Relaxed point defects in Mo2Si (I4/mcm)

Each is one defect in a periodic cell, named by the atoms that it adds and removes. Nearby atoms may have rearranged, and its site needn't be the most stable one. Unless it was free, the lattice is the bulk crystal's, which may come from another functional.

Cu in place of one Mo atom (CuMo31Si16), relaxed in r2SCAN:
48
Lattice="5.9304 -5.9304 4.9219 5.9304 5.9304 4.9219 -5.9304 5.9304 4.9219" pbc="T T T"
Si 0.015 0.011 1.229
Mo 2.038 -0.928 2.461
Mo 0.927 2.044 2.472
Si 2.976 -2.951 3.693
Si 2.973 2.974 3.692
Mo 4.934 -3.961 4.922
Mo 3.86 -0.886 4.922
Mo 2.024 0.935 4.922
Mo 5.005 2.032 4.922
Mo -0.915 2.05 4.922
Mo 0.954 3.919 4.922
Mo -2.031 4.989 4.922
Mo 3.908 5.009 4.922
Si 5.933 -0.04 6.137
Si 2.976 -2.951 6.151
Si 2.973 2.974 6.152
Si 0.009 5.938 6.152
Mo 5.009 -2.038 7.394
Mo 2.038 -0.928 7.383
Mo 7.949 -0.946 7.352
Mo 3.927 0.961 7.383
Mo 0.927 2.044 7.372
Mo 6.863 2.03 7.382
Mo -0.921 3.892 7.372
Mo 4.996 3.897 7.384
Mo 2.019 4.984 7.414
Mo -2.004 6.892 7.383
Mo 3.896 6.862 7.403
Mo 0.932 7.961 7.384
Si 0.015 0.011 8.615
Si 5.939 0.008 8.614
Si 2.926 2.967 8.628
Si 0.002 5.891 8.628
Si 5.925 5.927 8.613
Si 2.962 8.891 8.613
Mo 2.079 0.895 9.844
Mo 7.974 0.943 9.844
Mo 4.997 2.04 9.844
Cu 0.893 3.858 9.844
Mo 6.864 3.903 9.844
Mo 3.899 4.99 9.844
Mo 2.025 6.865 9.844
Mo 0.938 9.829 9.844
Si 2.926 2.967 11.059
Si 5.925 5.927 11.075
Si 2.962 8.891 11.075
Mo 4.996 3.897 12.304
Mo 3.896 6.862 12.285

Cu in place of one Si atom (CuMo32Si15), relaxed in r2SCAN:
48
Lattice="5.9304 -5.9304 4.9219 5.9304 5.9304 4.9219 -5.9304 5.9304 4.9219" pbc="T T T"
Cu 0.006 0.003 1.232
Mo 2.069 -0.946 2.447
Mo 0.954 2.067 2.448
Si 0.006 0.004 3.641
Si 2.968 -2.964 3.693
Si -2.958 2.97 3.693
Si 2.972 2.966 3.693
Mo 4.986 -3.864 4.939
Mo 3.906 -0.931 4.922
Mo 2.024 0.934 4.915
Mo -0.926 2.022 4.916
Mo 5.004 2.033 4.921
Mo 0.938 3.903 4.922
Mo -2.025 5.002 4.922
Mo 3.872 4.985 4.939
Si 2.953 -2.946 6.154
Si 0.006 0.003 6.154
Si 5.936 0.003 6.154
Si -2.943 2.95 6.155
Si 2.953 2.951 6.154
Si 0.005 5.934 6.154
Mo 5.004 -2.027 7.387
Mo 2.025 -0.928 7.393
Mo 7.966 -0.93 7.386
Mo 3.905 0.936 7.386
Mo 0.937 2.021 7.393
Mo 6.867 2.033 7.387
Mo -0.929 3.903 7.386
Mo 4.986 3.87 7.37
Mo 2.035 5.002 7.387
Mo -2.026 6.865 7.386
Mo 3.872 6.882 7.37
Mo 0.938 7.964 7.386
Si 5.936 0.003 8.615
Si 2.968 2.97 8.615
Si 0.005 5.933 8.615
Si 0.006 0.003 8.668
Mo 7.965 0.935 9.843
Mo 5.002 2.033 9.844
Mo 0.937 3.903 9.844
Mo 6.867 3.915 9.837
Mo 3.917 5.002 9.837
Mo 2.036 6.866 9.844
Mo 2.069 0.952 9.861
Mo 0.954 9.8 9.861
Si 2.988 2.986 11.076
Mo 5.004 3.915 12.315
Mo 3.918 6.865 12.316
